Relaxed structures from a DFT study of a free-standing (0001) film of 6 cation layers cut from α (corundum, R-3c) Ga2O3; indexed on a 5.0 × 5.0 × 13.4 Å cell, with 1 HF taken up on each face per 22 Å² cell

They can include metastable forms, forms that only their symmetry keeps from distorting, and reference structures, such as a clean host or a free molecule. Many lattices were held, and may come from another functional. Learned potentials proposed many of the starting structures, and made any amorphous part.

A film (2 F, 12 Ga, 2 H and 18 O atoms), relaxed in r2SCAN+rVV10:
34
Lattice="4.9907 0 0 2.4954 4.3221 0 0 0 29.9" pbc="T T F"
F 4.96 0.017 6.977
H 3.676 1.717 8.441
Ga 2.638 4.225 8.71
O 4.146 1.472 9.256
O 1.825 0.073 9.384
O 1.774 2.772 9.418
Ga 5.078 2.936 10.252
Ga 2.471 1.447 10.669
O 5.744 1.559 11.577
O 3.493 2.848 11.596
O 5.765 4.246 11.606
Ga 2.508 4.303 12.419
Ga 4.982 2.861 13.02
O 4.242 1.297 13.85
O 1.734 2.995 13.826
O 4.001 4.307 13.828
Ga 2.493 1.426 14.644
Ga 7.476 4.312 15.256
O 3.232 0.118 16.051
O 0.978 1.43 16.072
O 3.245 2.742 16.074
Ga 4.988 2.875 16.879
Ga 2.471 1.434 17.482
O 4.205 1.49 18.294
O 6.478 2.889 18.304
O 4.227 4.177 18.323
Ga 2.509 4.29 19.232
Ga 4.893 2.801 19.648
O 5.652 1.342 20.517
O 3.207 2.965 20.482
O 5.825 4.264 20.644
Ga 2.344 1.511 21.19
H 6.294 4.018 21.46
F 2.519 1.394 22.923
